Relaxed structures from a DFT study of the aqueous cleavage of the Si-H bond of Si(GeH3)2(OH)-H (a cluster model of SiGe) by OH⁻; 3 further explicit waters

They can include metastable forms and fragments. Learned potentials proposed many of the starting structures.

The reactants' complex (2 Ge, 15 H, 5 O and 1 Si atoms, charge -1, singlet), relaxed in B3LYP-D4 in a continuum of water:
23
pbc="F F F"
O -0.731 -0.09 0.72
Si -0.272 -1.348 -0.185
Ge -0.927 -1.081 -2.483
Ge 2.116 -1.628 -0.156
H -0.862 -2.646 0.275
O 1.009 0.752 2.53
O -3.166 0.01 1.758
O 1.664 2.842 0.765
O -0.743 2.236 -0.567
H 1.689 0.064 2.583
H -2.463 -0.979 -2.658
H -0.332 0.213 -3.093
H -0.453 -2.254 -3.377
H 2.841 -0.407 -0.772
H 2.674 -1.786 1.281
H 2.58 -2.871 -0.955
H 0.861 2.725 0.21
H -2.251 -0.033 1.349
H -3.727 0.385 1.063
H 0.338 0.396 1.871
H 1.558 2.137 1.443
H -0.767 1.349 -0.097
H -0.635 2.014 -1.504

The products' complex (2 Ge, 15 H, 5 O and 1 Si atoms, charge -1, singlet), relaxed in B3LYP-D4 in a continuum of water:
23
pbc="F F F"
O -0.482 -1.886 -1.356
Si -0.982 -0.663 -0.331
Ge -3.38 -0.73 -0.482
Ge -0.186 1.414 -1.276
H 2.296 2 1.605
O -0.449 -0.809 1.171
O 2.159 -1.124 1.269
O -0.499 1.423 2.628
O 2.273 -1.944 -1.33
H 0.501 -1.967 -1.44
H -3.98 -2.053 0.06
H -3.906 -0.569 -1.93
H -4.027 0.41 0.342
H 1.344 1.399 -1.53
H -0.446 2.631 -0.348
H -0.837 1.776 -2.637
H -0.49 0.585 2.078
H 2.531 -0.236 1.386
H 1.157 -0.986 1.275
H -0.457 2.134 1.971
H 2.901 2.031 1.142
H 2.348 -1.621 -0.394
H 2.61 -1.216 -1.873

An intermediate (2 Ge, 15 H, 5 O and 1 Si atoms, charge -1, singlet), relaxed in B3LYP-D4 in a continuum of water:
23
pbc="F F F"
O -0.783 -0.797 1.223
Si 0.892 -0.646 0.903
Ge 0.791 1.464 2.387
Ge 1.702 0.705 -0.921
H 1.946 -1.161 1.835
O 0.812 -2.181 -0.021
O -0.784 -2.122 -2.188
O -1.999 0.387 -2.395
O -2.316 1.265 0.272
H -1.168 -1.605 0.844
H 0.242 1.254 3.847
H -0.047 2.72 1.938
H 2.188 2.125 2.685
H 0.726 1.859 -1.266
H 1.991 -0.023 -2.265
H 3.029 1.408 -0.525
H 1.687 -2.497 -0.291
H -1.449 -2.814 -2.057
H -0.192 -2.178 -1.388
H -1.57 -0.493 -2.288
H -2.104 0.729 -1.481
H -1.809 2.066 0.475
H -1.785 0.537 0.678

An intermediate (2 Ge, 15 H, 5 O and 1 Si atoms, charge -1, singlet), relaxed in B3LYP-D4 in a continuum of water:
23
pbc="F F F"
O -0.197 -0.874 -0.968
Si -0.433 0.758 -0.724
Ge -2.655 1.246 -1.459
Ge 1.241 1.952 -1.966
H 1.493 0.097 2.063
O -0.321 1.131 0.875
O -1.633 -2.403 0.967
O 2.165 -1.428 0.199
O -0.012 -1.623 3.116
H 0.696 -1.19 -0.656
H -2.824 0.934 -2.962
H -2.988 2.739 -1.252
H -3.698 0.415 -0.68
H 1.103 3.481 -1.787
H 1.152 1.662 -3.483
H 2.667 1.565 -1.509
H 0.473 0.721 1.399
H -1.074 -2.163 1.741
H -1.214 -1.922 0.224
H 1.972 -0.82 0.982
H 2.909 -1.009 -0.261
H 0.574 -2.331 3.424
H 0.607 -0.938 2.718
